Relaxed structures from a DFT study of the reaction O-H* + O-Sn(NMe2)3* → (O)2Sn(NMe2)2* + HNMe2 (later ligand exchange; following O-H* + Sn(NMe2)4 → O-Sn(NMe2)3* + HNMe2; the grafted Sn is bonded to one O and one OH of the surface) on hydroxylated β-Ga2O3(010), with 5.8 terminal OH and 5.8 bridging OH per nm²

They can include metastable forms and reference structures, such as a clean host or a free molecule. Learned potentials proposed many of the starting structures, and made any amorphous part.

A slab (C6Ga48H49N3O88Sn), relaxed in r2SCAN+rVV10 with the first 64 atoms held:
195
Lattice="11.595 0 0 -2.9132 11.8541 0 0 0 30" pbc="T T F"
H 0.086 2.013 6
H 5.876 2.017 6.003
H 3.481 5.823 6.08
H 9.279 5.826 6.08
H 0.776 6.104 6.14
H 6.575 6.106 6.142
H 3.143 9.469 6.338
H 8.938 9.467 6.337
O 2.661 6.245 6.365
O 8.458 6.245 6.366
O -0.102 5.953 6.536
O 5.697 5.956 6.537
O 2.764 10.25 6.752
O 8.56 10.249 6.75
O -0.211 1.915 6.909
O 5.583 1.913 6.912
H -0.789 7.461 7.335
H 5.008 7.463 7.335
H 4.661 0.448 7.402
H 10.461 0.448 7.402
H -1.98 11.414 7.382
H 3.818 11.414 7.382
H 4.384 3.201 7.571
H 10.173 3.206 7.567
Ga 0.117 4.928 8.009
Ga 5.914 4.929 8.009
Ga 2.827 6.977 7.999
Ga 8.624 6.977 8
O 1.466 0.061 8.066
O 7.263 0.061 8.067
O -1.32 7.886 8.054
O 4.477 7.888 8.054
O 1.3 11.826 8.139
O 7.098 11.827 8.137
O 1.547 3.789 8.156
O 7.344 3.789 8.156
O 4.306 3.982 8.152
O 10.102 3.982 8.155
O 1.374 8.075 8.207
O 7.172 8.075 8.207
Ga 1.709 9.922 8.244
Ga 7.506 9.922 8.243
Ga 1.116 1.959 8.26
Ga 6.912 1.959 8.261
Ga 2.921 4.041 9.534
Ga 8.717 4.042 9.535
Ga 4.236 1.048 9.645
Ga 10.034 1.049 9.644
O 2.686 2.036 9.598
O 8.483 2.036 9.598
O 0.06 5.902 9.586
O 5.857 5.903 9.587
O 2.857 5.961 9.554
O 8.654 5.961 9.555
Ga -0.029 7.827 9.558
Ga 5.768 7.827 9.558
O 0.17 9.835 9.603
O 5.967 9.835 9.604
Ga -1.381 10.825 9.586
Ga 4.416 10.825 9.586
O 2.834 9.941 9.747
O 8.632 9.941 9.747
O 0.026 1.931 9.768
O 5.823 1.93 9.769
O 4.149 3.981 11.046
O 9.949 3.98 11.048
O -1.293 7.881 11.04
O 4.506 7.881 11.041
O 1.54 3.846 11.13
O 7.34 3.851 11.133
Ga -0.034 4.84 11.069
Ga 5.76 4.841 11.074
Ga 2.898 7.003 11.073
Ga 8.695 7.004 11.073
O 1.33 8.014 11.141
O 7.129 8.016 11.141
O 4.279 0.042 11.183
O 10.07 0.047 11.188
Ga 1.33 1.867 11.218
Ga 7.128 1.872 11.217
Ga 1.55 9.989 11.218
Ga 7.351 9.992 11.214
O -1.4 11.81 11.16
O 4.395 11.816 11.154
Ga 2.981 4.043 12.563
Ga 8.782 4.047 12.56
O 0.049 5.905 12.57
O 5.848 5.904 12.578
O 2.815 5.962 12.591
O 8.61 5.963 12.592
Ga -0.128 7.82 12.566
Ga 5.669 7.819 12.569
Ga 4.356 1.066 12.719
Ga 10.148 1.06 12.733
O 0.172 1.912 12.74
O 5.966 1.934 12.733
O 2.777 2.056 12.651
O 8.574 2.064 12.661
O 0.094 9.796 12.657
O 5.89 9.8 12.652
O 8.508 9.945 12.748
Ga -1.472 10.815 12.721
Ga 4.319 10.81 12.703
O 2.712 9.93 12.754
O 4.293 4.002 13.989
O 10.082 4.012 14.002
O -1.41 7.838 14.023
O 4.379 7.847 14.022
Ga 0.083 4.885 14.085
Ga 5.871 4.899 14.103
Ga 2.802 6.941 14.145
Ga 8.595 6.959 14.138
O 4.271 0.023 14.228
Ga 1.417 1.906 14.25
Ga 7.2 1.907 14.247
O 1.64 3.911 14.151
O 7.428 3.913 14.177
O 1.259 7.949 14.183
O 7.038 7.945 14.168
Ga 7.244 9.95 14.234
O 4.358 11.838 14.238
O 10.059 0.026 14.256
Ga 1.457 9.954 14.251
O -1.426 11.83 14.278
Ga 3.237 3.985 15.533
Ga 8.998 4.001 15.517
Ga -0.296 7.832 15.535
Ga 5.48 7.848 15.541
O 0.012 1.996 15.61
O 2.773 2.162 15.628
O 8.578 2.163 15.644
O 0.11 5.94 15.61
O 5.889 5.954 15.632
O 0.043 9.677 15.596
O 5.837 9.692 15.601
O 5.835 1.963 15.662
O 2.865 5.869 15.677
O 8.642 5.893 15.676
O 8.566 9.878 15.728
Ga 4.216 1.015 15.79
Ga 10.018 1.032 15.809
O 2.735 9.97 15.807
Ga -1.372 10.8 15.813
Ga 4.407 10.829 15.789
H 5.649 2.816 16.13
H -0.026 2.757 16.216
H -0.35 5.453 16.336
H 5.465 5.457 16.373
H 3.383 6.378 16.37
H 9.18 6.397 16.359
H 8.028 10.282 16.446
H 2.182 10.411 16.505
O 4.555 3.998 16.852
O 10.316 4.059 16.867
O -1.359 7.497 17.023
O 4.393 7.54 17.012
H 7.286 0.808 17.195
O 1.228 11.825 17.225
O 10.319 0.009 17.279
O 4.69 11.758 17.309
H -1.74 8.274 17.441
H 3.931 8.311 17.352
O -1.465 11.572 17.465
H 4.359 3.404 17.639
H 6.525 11.688 17.661
H -2.388 11.816 17.679
H 10.03 4.048 17.784
H -0.083 2.107 18.35
H 1.393 3.094 18.311
H 5.952 1.096 18.538
H 6.324 2.832 18.69
Sn 3.059 0.597 18.828
H 0.166 9.187 18.771
N 4.298 2.303 19.018
C 0.725 2.527 18.97
C 5.726 2.001 19.098
H 2.435 10.187 19.307
H -1.252 9.845 19.618
N 1.453 1.522 19.709
H 0.259 3.247 19.662
C -0.181 9.649 19.713
H 4.535 4.225 19.831
H 11.401 0.153 19.884
C 3.959 3.31 20.024
H 2.901 3.556 19.989
H 6.059 1.849 20.135
N 0.538 10.864 20.062
C 1.955 10.576 20.223
C 0.562 0.684 20.489
H -0.047 8.903 20.507
H 2.5 11.469 20.529
H 4.192 2.978 21.045
H 2.087 9.821 21.008
H -1.775 11.804 21.054
H 0.012 1.304 21.21

A slab (C6Ga48H49N3O88Sn), relaxed in r2SCAN+rVV10 with the first 64 atoms held:
195
Lattice="11.595 0 0 -2.9132 11.8541 0 0 0 30" pbc="T T F"
H 0.086 2.013 6
H 5.876 2.017 6.003
H 3.481 5.823 6.08
H 9.279 5.826 6.08
H 0.776 6.104 6.14
H 6.575 6.106 6.142
H 3.143 9.469 6.338
H 8.938 9.467 6.337
O 2.661 6.245 6.365
O 8.458 6.245 6.366
O -0.102 5.953 6.536
O 5.697 5.956 6.537
O 2.764 10.25 6.752
O 8.56 10.249 6.75
O -0.211 1.915 6.909
O 5.583 1.913 6.912
H -0.789 7.461 7.335
H 5.008 7.463 7.335
H 4.661 0.448 7.402
H 10.461 0.448 7.402
H -1.98 11.414 7.382
H 3.818 11.414 7.382
H 4.384 3.201 7.571
H 10.173 3.206 7.567
Ga 0.117 4.928 8.009
Ga 5.914 4.929 8.009
Ga 2.827 6.977 7.999
Ga 8.624 6.977 8
O 1.466 0.061 8.066
O 7.263 0.061 8.067
O -1.32 7.886 8.054
O 4.477 7.888 8.054
O 1.3 11.826 8.139
O 7.098 11.827 8.137
O 1.547 3.789 8.156
O 7.344 3.789 8.156
O 4.306 3.982 8.152
O 10.102 3.982 8.155
O 1.374 8.075 8.207
O 7.172 8.075 8.207
Ga 1.709 9.922 8.244
Ga 7.506 9.922 8.243
Ga 1.116 1.959 8.26
Ga 6.912 1.959 8.261
Ga 2.921 4.041 9.534
Ga 8.717 4.042 9.535
Ga 4.236 1.048 9.645
Ga 10.034 1.049 9.644
O 2.686 2.036 9.598
O 8.483 2.036 9.598
O 0.06 5.902 9.586
O 5.857 5.903 9.587
O 2.857 5.961 9.554
O 8.654 5.961 9.555
Ga -0.029 7.827 9.558
Ga 5.768 7.827 9.558
O 0.17 9.835 9.603
O 5.967 9.835 9.604
Ga -1.381 10.825 9.586
Ga 4.416 10.825 9.586
O 2.834 9.941 9.747
O 8.632 9.941 9.747
O 0.026 1.931 9.768
O 5.823 1.93 9.769
O 4.148 3.982 11.048
O 9.947 3.977 11.048
O -1.294 7.881 11.04
O 4.505 7.879 11.041
O 1.539 3.848 11.132
O 7.339 3.849 11.132
Ga -0.037 4.838 11.068
Ga 5.76 4.84 11.073
Ga 2.898 7.002 11.074
Ga 8.694 7.003 11.073
O 1.329 8.013 11.14
O 7.128 8.015 11.141
O 4.275 0.042 11.181
O 10.072 0.048 11.187
Ga 1.33 1.87 11.219
Ga 7.131 1.868 11.217
Ga 1.552 9.989 11.213
Ga 7.348 9.992 11.213
O -1.401 11.813 11.158
O 4.396 11.812 11.16
Ga 2.979 4.047 12.565
Ga 8.779 4.044 12.562
O 0.045 5.901 12.57
O 5.847 5.902 12.575
O 2.812 5.965 12.595
O 8.614 5.961 12.592
Ga -0.129 7.816 12.566
Ga 5.669 7.818 12.569
O 5.889 9.8 12.65
Ga 4.354 1.07 12.713
Ga 10.15 1.063 12.73
O 0.173 1.917 12.742
O 5.972 1.921 12.734
O 2.775 2.059 12.653
O 8.573 2.058 12.661
O 0.09 9.796 12.653
O 2.712 9.932 12.746
O 8.508 9.943 12.747
Ga -1.475 10.816 12.715
Ga 4.32 10.815 12.719
O 4.284 4.007 13.992
O 10.083 4.006 14.004
O -1.413 7.843 14.025
O 4.385 7.847 14.028
Ga 0.08 4.886 14.087
Ga 5.869 4.893 14.098
Ga 2.803 6.952 14.148
Ga 8.597 6.955 14.138
O 4.262 0.021 14.219
O 1.636 3.91 14.163
O 7.433 3.915 14.168
O 1.247 7.943 14.17
O 7.044 7.942 14.165
Ga 1.444 9.951 14.227
Ga 7.242 9.953 14.229
O 10.063 0.029 14.251
Ga 1.411 1.907 14.256
Ga 7.201 1.9 14.257
O -1.431 11.83 14.273
O 4.355 11.826 14.278
Ga 3.231 3.989 15.538
Ga 8.995 3.994 15.516
Ga -0.295 7.836 15.534
Ga 5.501 7.844 15.541
O 0.013 1.976 15.632
O 5.808 2.002 15.612
O 2.767 2.158 15.637
O 8.572 2.159 15.64
O 0.107 5.942 15.611
O 5.892 5.945 15.625
O 0.044 9.685 15.598
O 5.848 9.694 15.581
O 2.86 5.884 15.682
O 8.648 5.89 15.679
O 8.556 9.888 15.738
Ga 4.221 1.024 15.766
Ga 10.005 1.029 15.808
O 2.719 9.916 15.752
Ga -1.384 10.794 15.801
Ga 4.391 10.784 15.814
H 5.642 2.838 16.114
H -0.047 2.756 16.214
H -0.348 5.457 16.339
H 5.458 5.453 16.365
H 3.374 6.38 16.38
H 9.183 6.389 16.363
H 2.173 10.307 16.473
H 8.011 10.294 16.452
O 4.538 4.023 16.86
O 10.318 4.049 16.864
O -1.341 7.508 17.032
O 4.446 7.543 17.031
O 4.255 0.025 17.243
O 7.34 11.85 17.276
H -1.721 8.284 17.454
H 4.104 8.326 17.472
O 4.593 11.438 17.479
O -1.387 11.558 17.463
H 4.34 3.474 17.685
H 6.473 11.671 17.686
H -2.289 11.826 17.715
H 10.03 4.005 17.78
H 3.779 11.834 17.811
H 6.062 1.688 18.087
H 0.059 2.242 18.367
H 1.549 3.198 18.513
H 0.963 9.544 18.511
Sn 3.144 0.633 18.812
C 5.766 2.145 19.029
N 4.324 2.396 19.049
C 0.84 2.576 19.07
H 6.304 3.1 19.102
H 2.437 9.918 19.43
C 1.343 9.783 19.507
H 11.351 0.241 19.69
N 1.509 1.474 19.723
H 0.347 3.223 19.813
H 6.113 1.514 19.861
N 0.652 10.934 20.048
H 4.503 4.215 20.084
H 1.168 8.909 20.148
C 4.015 3.239 20.206
H 2.945 3.394 20.304
C 0.56 0.581 20.363
H -1.842 11.555 20.757
H 4.377 2.805 21.15
H 0.074 1.099 21.202
C 1.055 11.249 21.404
H 2.134 11.457 21.505
H 3.422 0.268 21.77
H 0.825 10.41 22.075

A slab (C6Ga48H49N3O88Sn), relaxed in r2SCAN+rVV10 with the first 64 atoms held:
195
Lattice="11.595 0 0 -2.9132 11.8541 0 0 0 30" pbc="T T F"
H 0.086 2.013 6
H 5.876 2.017 6.003
H 3.481 5.823 6.08
H 9.279 5.826 6.08
H 0.776 6.104 6.14
H 6.575 6.106 6.142
H 3.143 9.469 6.338
H 8.938 9.467 6.337
O 2.661 6.245 6.365
O 8.458 6.245 6.366
O -0.102 5.953 6.536
O 5.697 5.956 6.537
O 2.764 10.25 6.752
O 8.56 10.249 6.75
O -0.211 1.915 6.909
O 5.583 1.913 6.912
H -0.789 7.461 7.335
H 5.008 7.463 7.335
H 4.661 0.448 7.402
H 10.461 0.448 7.402
H -1.98 11.414 7.382
H 3.818 11.414 7.382
H 4.384 3.201 7.571
H 10.173 3.206 7.567
Ga 0.117 4.928 8.009
Ga 5.914 4.929 8.009
Ga 2.827 6.977 7.999
Ga 8.624 6.977 8
O 1.466 0.061 8.066
O 7.263 0.061 8.067
O -1.32 7.886 8.054
O 4.477 7.888 8.054
O 1.3 11.826 8.139
O 7.098 11.827 8.137
O 1.547 3.789 8.156
O 7.344 3.789 8.156
O 4.306 3.982 8.152
O 10.102 3.982 8.155
O 1.374 8.075 8.207
O 7.172 8.075 8.207
Ga 1.709 9.922 8.244
Ga 7.506 9.922 8.243
Ga 1.116 1.959 8.26
Ga 6.912 1.959 8.261
Ga 2.921 4.041 9.534
Ga 8.717 4.042 9.535
Ga 4.236 1.048 9.645
Ga 10.034 1.049 9.644
O 2.686 2.036 9.598
O 8.483 2.036 9.598
O 0.06 5.902 9.586
O 5.857 5.903 9.587
O 2.857 5.961 9.554
O 8.654 5.961 9.555
Ga -0.029 7.827 9.558
Ga 5.768 7.827 9.558
O 0.17 9.835 9.603
O 5.967 9.835 9.604
Ga -1.381 10.825 9.586
Ga 4.416 10.825 9.586
O 2.834 9.941 9.747
O 8.632 9.941 9.747
O 0.026 1.931 9.768
O 5.823 1.93 9.769
O 4.148 3.982 11.048
O 9.947 3.977 11.048
O -1.293 7.881 11.04
O 4.505 7.879 11.041
O 1.54 3.848 11.132
O 7.339 3.849 11.132
Ga -0.037 4.838 11.069
Ga 5.761 4.84 11.073
Ga 2.897 7.002 11.074
Ga 8.694 7.004 11.072
O 1.329 8.014 11.14
O 7.128 8.016 11.141
O 4.275 0.043 11.183
O 10.072 0.047 11.187
Ga 1.33 1.87 11.219
Ga 7.13 1.868 11.217
Ga 1.552 9.99 11.213
Ga 7.348 9.992 11.213
O -1.401 11.813 11.158
O 4.396 11.812 11.16
Ga 2.98 4.048 12.565
Ga 8.779 4.044 12.562
O 0.046 5.902 12.571
O 5.847 5.903 12.576
O 2.811 5.966 12.596
O 8.614 5.961 12.59
Ga -0.128 7.816 12.565
Ga 5.668 7.819 12.569
O 5.889 9.8 12.65
Ga 4.354 1.069 12.717
Ga 10.151 1.063 12.73
O 0.173 1.918 12.741
O 5.972 1.921 12.732
O 2.775 2.06 12.653
O 8.573 2.058 12.661
O 0.091 9.797 12.652
O 2.712 9.933 12.747
O 8.507 9.943 12.747
Ga -1.475 10.815 12.715
Ga 4.32 10.815 12.719
O 4.282 4.009 13.994
O 10.084 4.008 14.004
O -1.414 7.844 14.022
O 4.386 7.847 14.028
Ga 0.08 4.889 14.089
Ga 5.869 4.891 14.098
Ga 2.803 6.955 14.147
Ga 8.597 6.953 14.137
O 4.263 0.022 14.225
O 1.635 3.911 14.166
O 7.434 3.915 14.165
O 1.246 7.945 14.17
O 7.045 7.942 14.167
Ga 1.443 9.952 14.228
Ga 7.244 9.954 14.231
O 10.062 0.029 14.251
Ga 1.412 1.904 14.255
Ga 7.203 1.901 14.254
O -1.431 11.829 14.271
O 4.355 11.827 14.276
Ga 3.222 3.988 15.536
Ga 8.995 3.996 15.516
Ga -0.3 7.839 15.534
Ga 5.503 7.845 15.54
O 0.012 1.976 15.627
O 5.807 2.01 15.604
O 2.77 2.155 15.635
O 8.571 2.161 15.64
O 0.106 5.946 15.614
O 5.891 5.943 15.625
O 0.042 9.687 15.599
O 5.848 9.695 15.58
O 2.859 5.885 15.68
O 8.646 5.889 15.677
O 8.556 9.895 15.746
Ga 4.225 1.023 15.776
Ga 10.003 1.031 15.807
O 2.718 9.913 15.752
Ga -1.383 10.801 15.805
Ga 4.389 10.784 15.811
H 5.655 2.838 16.116
H -0.046 2.756 16.21
H -0.351 5.458 16.341
H 5.455 5.46 16.368
H 3.373 6.379 16.38
H 9.182 6.393 16.359
H 2.174 10.309 16.472
H 8.011 10.31 16.455
O 4.517 4.028 16.872
O 10.32 4.05 16.863
O -1.364 7.509 17.022
O 4.454 7.542 17.033
O 4.297 0.036 17.259
O 10.252 0 17.278
H -1.77 8.288 17.413
H 4.117 8.325 17.477
O 4.591 11.444 17.473
O -1.375 11.594 17.451
H 0.64 0.025 17.694
H 4.322 3.482 17.686
H 6.473 11.676 17.688
H 10.034 4.001 17.779
H 3.768 11.818 17.807
H 6.102 1.688 18.082
H 0.08 2.184 18.312
H 1.556 3.169 18.413
H 0.376 9.219 18.732
Sn 3.189 0.629 18.85
H 6.286 3.223 18.915
C 5.832 2.225 18.989
C 0.857 2.562 18.997
N 4.383 2.357 19.105
H 2.594 10.244 19.366
H -1.08 9.814 19.556
N 1.549 1.511 19.706
H 0.355 3.234 19.711
C -0.007 9.65 19.675
H 11.477 0.156 19.776
H 6.296 1.727 19.853
H 4.48 4.22 20.075
N 0.662 10.881 20.065
C 4.077 3.214 20.252
C 2.083 10.639 20.262
C 0.632 0.646 20.422
H 3.004 3.284 20.406
H 0.133 8.893 20.458
H 2.594 11.556 20.565
H -1.727 11.731 20.962
H 2.224 9.904 21.065
H 0.074 1.237 21.161
H 4.526 2.838 21.183

A slab (C6Ga48H49N3O88Sn), relaxed in r2SCAN+rVV10 with the first 64 atoms held:
195
Lattice="11.595 0 0 -2.9132 11.8541 0 0 0 30" pbc="T T F"
H 0.086 2.013 6
H 5.876 2.017 6.003
H 3.481 5.823 6.08
H 9.279 5.826 6.08
H 0.776 6.104 6.14
H 6.575 6.106 6.142
H 3.143 9.469 6.338
H 8.938 9.467 6.337
O 2.661 6.245 6.366
O 8.458 6.245 6.366
O -0.102 5.953 6.536
O 5.697 5.956 6.538
O 8.56 10.249 6.75
O 2.764 10.25 6.752
O -0.211 1.915 6.909
O 5.583 1.913 6.912
H -0.789 7.461 7.334
H 5.008 7.463 7.335
H 4.661 0.448 7.402
H 10.461 0.448 7.402
H -1.98 11.414 7.382
H 3.818 11.414 7.382
H 4.384 3.201 7.571
H 10.173 3.206 7.567
Ga 0.117 4.928 8.009
Ga 5.914 4.929 8.009
Ga 2.827 6.977 7.999
Ga 8.624 6.977 8
O 1.466 0.061 8.066
O 7.262 0.062 8.067
O -1.32 7.886 8.054
O 4.476 7.888 8.054
O 1.3 11.826 8.138
O 7.098 11.827 8.137
O 1.547 3.789 8.156
O 7.344 3.789 8.156
O 4.306 3.982 8.152
O 10.102 3.982 8.155
O 1.374 8.075 8.206
O 7.172 8.075 8.206
Ga 1.709 9.922 8.244
Ga 7.506 9.922 8.244
Ga 1.116 1.959 8.26
Ga 6.912 1.959 8.261
Ga 2.921 4.041 9.534
Ga 8.717 4.042 9.535
Ga 4.236 1.048 9.644
Ga 10.034 1.049 9.644
O 2.686 2.036 9.598
O 8.483 2.036 9.598
O 0.06 5.902 9.586
O 5.857 5.903 9.587
O 2.857 5.961 9.554
O 8.654 5.961 9.554
Ga -0.03 7.827 9.558
Ga 5.768 7.827 9.558
O 0.17 9.834 9.603
O 5.967 9.835 9.604
Ga -1.381 10.825 9.586
Ga 4.416 10.825 9.586
O 2.834 9.941 9.747
O 8.632 9.941 9.747
O 0.026 1.931 9.768
O 5.823 1.93 9.769
O 4.157 3.98 11.044
O -1.289 7.878 11.044
O 1.54 3.848 11.123
O 7.342 3.862 11.144
O 9.94 3.986 11.067
Ga -0.039 4.838 11.069
Ga 5.764 4.856 11.094
Ga 2.911 7.006 11.067
Ga 8.694 7.004 11.073
O 4.519 7.876 11.06
O 1.333 8.008 11.142
O 7.127 8.009 11.144
O 4.394 11.824 11.148
O 4.277 0.043 11.182
O 10.063 0.043 11.182
Ga 1.325 1.87 11.214
Ga 7.126 1.886 11.211
Ga 1.548 9.987 11.205
Ga 7.346 9.982 11.211
O -1.4 11.815 11.152
Ga 2.98 4.037 12.546
O 2.771 2.055 12.643
Ga 8.78 4.067 12.603
O 0.04 5.888 12.581
O 5.842 5.894 12.616
O 2.824 5.952 12.574
O 8.62 5.983 12.607
Ga -0.12 7.807 12.564
Ga 5.679 7.81 12.621
O 0.096 9.798 12.639
O 5.893 9.799 12.647
Ga 4.353 1.075 12.709
Ga 10.136 1.065 12.718
O 0.153 1.924 12.727
O 5.96 1.946 12.73
O 8.562 2.074 12.66
O 2.712 9.941 12.737
O 8.508 9.936 12.737
Ga -1.48 10.805 12.698
Ga 4.327 10.806 12.687
O 4.292 3.965 14
O -1.379 7.869 14.044
O 1.593 3.86 14.13
O 10.004 4.008 14.085
Ga 0.022 4.841 14.083
Ga 2.843 6.949 14.114
Ga 8.614 7.006 14.133
O 4.423 7.847 14.073
O 10.053 0.024 14.23
O 4.271 0.051 14.235
Ga 1.398 1.888 14.236
Ga 7.22 1.921 14.208
O 7.401 3.938 14.227
Ga 5.841 4.924 14.175
O 1.291 7.964 14.166
O 7.059 7.973 14.191
Ga 7.219 9.947 14.221
Ga 1.442 9.977 14.201
O -1.42 11.835 14.24
O 4.369 11.84 14.215
Ga 3.163 3.987 15.466
Ga -0.197 7.854 15.513
O 8.564 2.13 15.637
O 2.801 2.163 15.641
O 2.751 5.799 15.583
O 0.091 5.944 15.557
O 0.068 9.728 15.562
O 5.804 9.741 15.614
O 0.053 1.924 15.658
O 5.905 1.938 15.688
Ga 8.868 4.005 15.67
O 5.766 5.957 15.698
O 8.692 5.963 15.701
Ga 5.463 7.884 15.737
O 8.541 9.945 15.698
Ga 10.018 1.026 15.78
Ga 4.252 1.059 15.785
O 2.709 9.961 15.774
Ga -1.39 10.807 15.777
Ga 4.374 10.851 15.768
H -0.116 2.776 16.126
H -0.295 5.449 16.313
H 9.335 6.384 16.313
H 3.194 6.451 16.266
H 6.475 1.587 16.401
H 8.014 10.347 16.425
H 2.154 10.438 16.442
H 3.226 8.372 16.67
O 10.443 3.987 16.776
O 3.828 7.617 16.758
O 4.344 4.078 17.012
O -1.026 7.571 17.139
H 8.286 7.764 17.119
O 10.176 0.021 17.285
O 4.415 0.051 17.292
O 4.378 11.816 17.315
O -1.224 11.487 17.443
H -1.22 8.385 17.614
H 0.601 11.734 17.631
H 0.918 0.154 17.694
H 10.302 3.841 17.713
Sn 5.796 5.526 17.676
H 6.381 11.738 17.664
H 4.054 3.587 17.791
N 7.532 4.32 17.85
N 6.275 7.653 17.755
H 3.517 11.732 17.751
C 7.662 8.079 17.941
H 6.263 2.625 18.001
H 7.688 9.172 17.989
H 9.057 5.764 18.265
H 7.962 2.312 18.356
C 7.151 3.035 18.476
H 2.844 5.464 18.485
H 5.413 9.432 18.487
C 8.505 4.966 18.757
C 5.498 8.379 18.78
H 8.087 7.714 18.884
H 4.5 7.974 18.891
H 9.217 4.216 19.12
N 4.723 5.243 19.43
H 6.933 3.149 19.545
C 3.309 5.588 19.463
H 8.042 5.377 19.662
H 6.02 8.342 19.742
H 3.125 6.625 19.783
H 2.788 4.934 20.177
H 6.388 5.263 20.726
C 5.33 5.525 20.717
H 5.234 6.577 21.028
H 4.843 4.917 21.491

A slab (C6Ga48H49N3O88Sn), relaxed in r2SCAN+rVV10 with the first 64 atoms held:
195
Lattice="11.595 0 0 -2.9132 11.8541 0 0 0 30" pbc="T T F"
H 0.086 2.013 6
H 5.876 2.017 6.003
H 3.481 5.823 6.08
H 9.279 5.826 6.08
H 0.776 6.104 6.14
H 6.575 6.106 6.142
H 3.143 9.469 6.338
H 8.938 9.467 6.337
O 2.661 6.245 6.366
O 8.458 6.245 6.366
O -0.102 5.953 6.536
O 5.697 5.956 6.538
O 8.56 10.249 6.75
O 2.764 10.25 6.752
O -0.211 1.915 6.909
O 5.583 1.913 6.912
H -0.789 7.461 7.334
H 5.008 7.463 7.335
H 4.661 0.448 7.402
H 10.461 0.448 7.402
H -1.98 11.414 7.382
H 3.818 11.414 7.382
H 4.384 3.201 7.571
H 10.173 3.206 7.567
Ga 0.117 4.928 8.009
Ga 5.914 4.929 8.009
Ga 2.827 6.977 7.999
Ga 8.624 6.977 8
O 1.466 0.061 8.066
O 7.262 0.062 8.067
O -1.32 7.886 8.054
O 4.476 7.888 8.054
O 1.3 11.826 8.138
O 7.098 11.827 8.137
O 1.547 3.789 8.156
O 7.344 3.789 8.156
O 4.306 3.982 8.152
O 10.102 3.982 8.155
O 1.374 8.075 8.206
O 7.172 8.075 8.206
Ga 1.709 9.922 8.244
Ga 7.506 9.922 8.244
Ga 1.116 1.959 8.26
Ga 6.912 1.959 8.261
Ga 2.921 4.041 9.534
Ga 8.717 4.042 9.535
Ga 4.236 1.048 9.644
Ga 10.034 1.049 9.644
O 2.686 2.036 9.598
O 8.483 2.036 9.598
O 0.06 5.902 9.586
O 5.857 5.903 9.587
O 2.857 5.961 9.554
O 8.654 5.961 9.554
Ga -0.03 7.827 9.558
Ga 5.768 7.827 9.558
O 0.17 9.834 9.603
O 5.967 9.835 9.604
Ga -1.381 10.825 9.586
Ga 4.416 10.825 9.586
O 2.834 9.941 9.747
O 8.632 9.941 9.747
O 0.026 1.931 9.768
O 5.823 1.93 9.769
O 4.156 3.98 11.044
O -1.289 7.877 11.044
O 1.54 3.848 11.122
O 7.342 3.862 11.145
O 9.938 3.987 11.069
Ga -0.04 4.838 11.069
Ga 5.764 4.855 11.093
Ga 2.911 7.006 11.067
Ga 8.693 7.003 11.073
O 4.519 7.877 11.06
O 1.333 8.007 11.142
O 7.127 8.009 11.144
O 4.394 11.825 11.147
O 4.278 0.043 11.181
O 10.064 0.043 11.182
Ga 1.325 1.87 11.214
Ga 7.127 1.887 11.211
Ga 1.548 9.987 11.205
Ga 7.347 9.982 11.211
O -1.4 11.815 11.152
Ga 2.979 4.038 12.546
O 2.771 2.055 12.643
Ga 8.781 4.067 12.61
O 0.04 5.886 12.582
O 5.842 5.894 12.613
O 2.824 5.953 12.575
O 8.619 5.984 12.607
Ga -0.119 7.805 12.564
Ga 5.679 7.81 12.62
O 0.097 9.798 12.638
O 5.893 9.799 12.646
Ga 4.353 1.076 12.708
Ga 10.136 1.065 12.717
O 0.153 1.926 12.726
O 5.961 1.946 12.731
O 8.562 2.074 12.66
O 2.713 9.941 12.736
O 8.509 9.935 12.736
Ga -1.479 10.805 12.698
Ga 4.328 10.806 12.686
O 4.292 3.964 13.997
O -1.377 7.871 14.044
O 1.593 3.861 14.131
O 9.998 4.011 14.095
Ga 0.019 4.838 14.085
Ga 2.844 6.949 14.115
Ga 8.615 7.008 14.132
O 4.424 7.847 14.073
O 4.272 0.05 14.233
O 10.055 0.022 14.229
Ga 1.398 1.889 14.236
Ga 7.222 1.921 14.21
O 7.4 3.937 14.23
Ga 5.841 4.922 14.17
O 1.293 7.964 14.165
O 7.059 7.974 14.19
Ga 7.22 9.947 14.22
Ga 1.444 9.976 14.2
O -1.419 11.836 14.239
O 4.371 11.839 14.215
Ga 3.166 3.986 15.466
Ga -0.194 7.856 15.511
O 8.567 2.128 15.637
O 2.803 2.164 15.642
O 2.755 5.798 15.584
O 0.095 5.946 15.555
O 0.069 9.729 15.56
O 5.807 9.74 15.616
O 0.056 1.924 15.656
O 5.908 1.928 15.691
Ga 8.859 4.008 15.693
O 5.773 5.957 15.691
O 8.698 5.972 15.703
Ga 5.466 7.883 15.735
O 8.543 9.944 15.695
Ga 10.021 1.026 15.778
Ga 4.251 1.056 15.784
O 2.71 9.96 15.773
Ga -1.388 10.808 15.776
Ga 4.376 10.848 15.766
H -0.122 2.779 16.119
H -0.287 5.451 16.313
H 3.198 6.445 16.267
H 9.342 6.395 16.31
H 6.476 1.559 16.397
H 8.016 10.344 16.423
H 2.155 10.437 16.441
H 3.232 8.371 16.674
O 10.46 3.983 16.772
O 3.836 7.618 16.761
O 4.357 4.079 17.006
O -1.015 7.573 17.142
H 8.294 7.784 17.108
O 4.412 0.045 17.289
O 10.179 0.024 17.286
O 4.374 11.819 17.311
O -1.226 11.483 17.444
H -1.211 8.388 17.614
H 0.598 11.729 17.629
H 0.912 0.144 17.696
H 10.34 3.826 17.71
Sn 5.823 5.515 17.664
H 6.383 11.737 17.662
H 4.083 3.574 17.782
N 7.576 4.317 17.806
N 6.288 7.644 17.754
H 3.517 11.724 17.752
C 7.671 8.084 17.937
H 6.317 2.614 17.97
H 7.684 9.177 17.992
H 9.094 5.771 18.23
H 8.019 2.311 18.317
C 7.205 3.03 18.438
H 2.896 5.47 18.507
H 5.419 9.409 18.509
C 8.534 4.981 18.723
C 5.509 8.353 18.789
H 8.106 7.716 18.873
H 4.513 7.942 18.895
H 9.24 4.238 19.111
N 4.78 5.201 19.432
H 6.992 3.149 19.507
C 3.368 5.557 19.485
H 8.05 5.406 19.609
H 3.195 6.584 19.841
H 6.032 8.306 19.75
H 2.847 4.884 20.18
H 6.445 5.141 20.728
C 5.401 5.454 20.718
H 5.354 6.508 21.034
H 4.885 4.866 21.489
